Relaxed structures: Pnma CaSnO3(010) on I4/mmm K2HgO2(001)

1 cell of CaSnO3(010) on 2 of K2HgO2(001), with [100] along [1-10]; the film is strained by −1.0% and −4.0% in the plane and +2.2% along its normal. The learned potential PET-MAD placed the film on the substrate, for up to three pairs of terminations. DFT then relaxed up to 6 Å on each side of the interface, with the rest of the substrate held and the rest of the film rigid, and the same atoms of each slab alone.

The interface (10 Ca, 6 Hg, 12 K, 42 O and 10 Sn atoms), relaxed in r2SCAN+rVV10:
80
Lattice="3.856 3.856 0 -3.856 3.856 0 0 0 51.84" pbc="T T F"
K -1.921 1.931 6.581
K -1.921 5.787 6.581
O -3.848 3.859 7.002
O 0.008 3.859 7.002
Hg -3.852 3.859 8.976
Hg 0.004 3.859 8.976
O -0.005 3.855 10.947
O 3.851 3.855 10.947
K -1.928 1.928 11.332
K 1.928 1.928 11.332
K 0 0 13.572
K 0 3.856 13.572
O -1.928 1.928 13.963
O 1.928 1.928 13.963
Hg -1.928 1.928 15.949
Hg 1.928 1.928 15.949
O -1.928 1.928 17.935
O 1.928 1.928 17.935
K 0 0 18.326
K 0 3.856 18.326
K -1.928 1.928 20.566
K 1.928 1.928 20.566
O -0.003 0.004 20.956
O 0.002 3.854 20.954
Hg -3.816 3.817 22.922
Hg -0.031 3.889 22.921
O -0.089 3.91 24.884
O 0.072 7.605 24.884
K 1.867 1.881 25.097
K 1.897 5.707 25.096
O -0.42 1.965 26.961
O 1.981 3.42 26.962
Sn 0.025 0.062 27.184
Sn 0.077 3.865 27.184
O -1.881 4.272 27.456
O 0.433 5.815 27.455
Ca -1.736 2.152 29.14
Ca -1.689 5.96 29.141
O 0.271 3.442 29.201
O 3.459 4.112 29.201
O -1.887 4.342 30.766
O 0.501 5.809 30.762
Sn -3.8 3.878 31.204
Sn 0.039 3.896 31.205
O -0.378 1.967 31.62
O 1.983 3.461 31.62
Ca 1.743 1.817 33.204
O -3.301 3.635 33.204
O -0.202 4.401 33.205
Ca 1.837 5.581 33.205
O -0.374 1.971 34.786
O 1.986 3.467 34.788
Sn -3.804 3.893 35.219
Sn 0.052 3.894 35.218
O -1.882 4.319 35.649
O 0.476 5.815 35.652
Ca -1.733 2.205 37.233
O 0.304 3.385 37.232
O 3.403 4.151 37.233
Ca -1.643 5.969 37.232
O -1.882 4.318 38.813
O 0.478 5.815 38.814
Sn -3.804 3.893 39.247
Sn 0.052 3.894 39.247
O -0.372 1.972 39.682
O 1.986 3.468 39.678
Ca 1.752 1.812 41.252
O -3.31 3.644 41.252
O -0.197 4.389 41.252
Ca 1.825 5.594 41.253
O -0.437 1.969 42.879
O 1.984 3.406 42.878
Sn -3.789 3.882 43.266
Sn 0.04 3.909 43.267
O -1.883 4.42 43.623
O 0.575 5.815 43.626
Ca -1.588 2.065 45.127
Ca 2.082 2.253 45.127
O 0.211 3.486 45.276
O 3.499 4.053 45.275

The strained slab of Pnma CaSnO3(010) alone (10 Ca, 30 O and 10 Sn atoms), relaxed in r2SCAN+rVV10:
50
Lattice="3.856 3.856 0 -3.856 3.856 0 0 0 32" pbc="T T F"
O -0.484 1.991 6.752
O 2.01 3.354 6.753
Sn -0.001 0.118 7.209
Sn 0.137 3.836 7.21
O -1.885 4.186 7.551
O 0.349 5.808 7.55
Ca -1.773 2.219 9.101
Ca -1.618 5.92 9.102
O 0.321 3.364 9.187
O 3.384 4.159 9.187
O -1.887 4.292 10.715
O 0.454 5.806 10.712
Sn -3.811 3.885 11.184
Sn 0.048 3.883 11.184
O -0.357 1.964 11.633
O 1.983 3.48 11.633
Ca 1.742 1.813 13.185
O -3.303 3.63 13.185
O -0.203 4.397 13.186
Ca 1.836 5.577 13.186
O -0.375 1.967 14.767
O 1.984 3.463 14.769
Sn -3.806 3.889 15.2
Sn 0.05 3.889 15.2
O -1.884 4.315 15.63
O 0.475 5.811 15.633
Ca -1.735 2.201 17.213
O 0.303 3.381 17.213
O 3.401 4.147 17.214
Ca -1.644 5.965 17.213
O -1.884 4.314 18.795
O 0.476 5.81 18.795
Sn -3.806 3.889 19.228
Sn 0.05 3.889 19.228
O -0.374 1.967 19.663
O 1.984 3.464 19.659
Ca 1.75 1.807 21.234
O -3.312 3.639 21.233
O -0.198 4.385 21.233
Ca 1.824 5.59 21.234
O -0.438 1.965 22.86
O 1.983 3.401 22.859
Sn -3.791 3.878 23.247
Sn 0.039 3.905 23.248
O -1.885 4.416 23.604
O 0.573 5.811 23.607
Ca -1.59 2.061 25.108
Ca 2.08 2.248 25.108
O 0.209 3.482 25.257
O 3.497 4.049 25.256

The interface (10 Ca, 6 Hg, 12 K, 42 O and 10 Sn atoms), relaxed in r2SCAN+rVV10:
80
Lattice="3.856 3.856 0 -3.856 3.856 0 0 0 53.76" pbc="T T F"
K -1.921 1.931 7.247
K -1.921 5.787 7.247
O -3.848 3.859 7.668
O 0.008 3.859 7.668
Hg -3.852 3.859 9.643
Hg 0.004 3.859 9.643
O -0.005 3.855 11.614
O 3.851 3.855 11.614
K -1.928 1.928 11.999
K 1.928 1.928 11.999
K 0 0 14.239
K 0 3.856 14.239
O -1.928 1.928 14.629
O 1.928 1.928 14.629
Hg -1.928 1.928 16.616
Hg 1.928 1.928 16.616
O -1.928 1.928 18.602
O 1.928 1.928 18.602
K 0 0 18.993
K 0 3.856 18.993
K -1.928 1.928 21.233
K 1.928 1.928 21.233
O -3.853 3.854 21.627
O -0.002 3.859 21.626
Hg -3.828 3.834 23.596
Hg -0.025 3.888 23.596
O -3.812 3.825 25.564
O -0.036 3.907 25.563
K -1.885 1.918 25.681
K 1.91 1.975 25.681
O 1.336 1.974 28.035
O 1.965 5.202 28.035
Ca -0.008 0.113 28.087
Ca 0.104 3.857 28.088
O -1.6 3.704 29.597
O -0.16 6.121 29.597
Sn -2.071 5.632 30.023
Sn 1.767 5.65 30.023
O -0.147 1.325 30.44
O 1.316 3.717 30.439
Ca -0.3 3.473 32.03
Ca 3.463 3.565 32.031
O -1.571 5.386 32.03
O 1.521 6.152 32.03
O -0.147 1.359 33.604
O 1.35 3.719 33.603
Sn 1.775 1.785 34.035
Sn 1.775 5.642 34.035
O -1.656 3.707 34.469
O -0.159 6.067 34.466
O 1.27 2.043 36.049
Ca -3.775 3.861 36.049
Ca -0.01 3.953 36.049
O 2.028 5.133 36.049
O -1.654 3.707 37.631
O -0.158 6.066 37.63
Sn 1.775 1.785 38.063
Sn 1.776 5.642 38.063
O -0.146 1.36 38.495
O 1.352 3.72 38.499
Ca -0.295 3.473 40.078
Ca 3.467 3.565 40.077
O -1.577 5.383 40.077
O 1.522 6.149 40.077
O -0.147 1.359 41.66
O 1.35 3.719 41.659
Sn 1.773 1.783 42.086
Sn 1.774 5.639 42.087
O -1.662 3.705 42.544
O -0.161 6.063 42.539
O 1.258 2.054 44.085
O 2.041 5.125 44.086
Ca -3.757 3.827 44.159
Ca -0.04 3.967 44.161
O -1.768 3.707 45.718
O -0.16 5.954 45.714
Sn 1.727 1.871 46.067
Sn 1.86 5.594 46.068
O -0.119 1.239 46.519
O 1.228 3.747 46.525

The strained slab of Pnma CaSnO3(010) alone (10 Ca, 30 O and 10 Sn atoms), relaxed in r2SCAN+rVV10:
50
Lattice="3.856 3.856 0 -3.856 3.856 0 0 0 32" pbc="T T F"
O 1.354 1.943 6.745
O 1.932 5.221 6.746
Ca -0.051 0.146 6.901
Ca 0.135 3.816 6.901
O -1.563 3.706 8.391
O -0.162 6.161 8.392
Sn -2.067 5.629 8.748
Sn 1.762 5.657 8.748
O -0.15 1.305 9.141
O 1.293 3.718 9.14
Ca -0.308 3.481 10.763
Ca 3.469 3.559 10.763
O -1.589 5.393 10.765
O 1.527 6.135 10.765
O -0.15 1.357 12.339
O 1.346 3.717 12.337
Sn 1.772 1.783 12.77
Sn 1.772 5.64 12.77
O -1.66 3.705 13.203
O -0.162 6.065 13.2
O 1.267 2.041 14.784
Ca -3.779 3.859 14.783
Ca -0.013 3.951 14.784
O 2.024 5.131 14.784
O -1.658 3.705 16.365
O -0.162 6.064 16.365
Sn 1.772 1.783 16.798
Sn 1.772 5.64 16.798
O -0.15 1.358 17.229
O 1.348 3.718 17.233
Ca -0.299 3.471 18.812
Ca 3.463 3.563 18.812
O -1.581 5.381 18.812
O 1.518 6.147 18.812
O -0.15 1.357 20.395
O 1.346 3.717 20.394
Sn 1.769 1.781 20.821
Sn 1.77 5.637 20.821
O -1.665 3.703 21.278
O -0.164 6.061 21.273
O 1.255 2.051 22.819
O 2.037 5.122 22.82
Ca -3.761 3.825 22.894
Ca -0.043 3.965 22.896
O -0.164 5.952 24.449
O -1.771 3.705 24.453
Sn 1.723 1.869 24.802
Sn 1.856 5.592 24.803
O -0.123 1.237 25.253
O 1.225 3.745 25.259
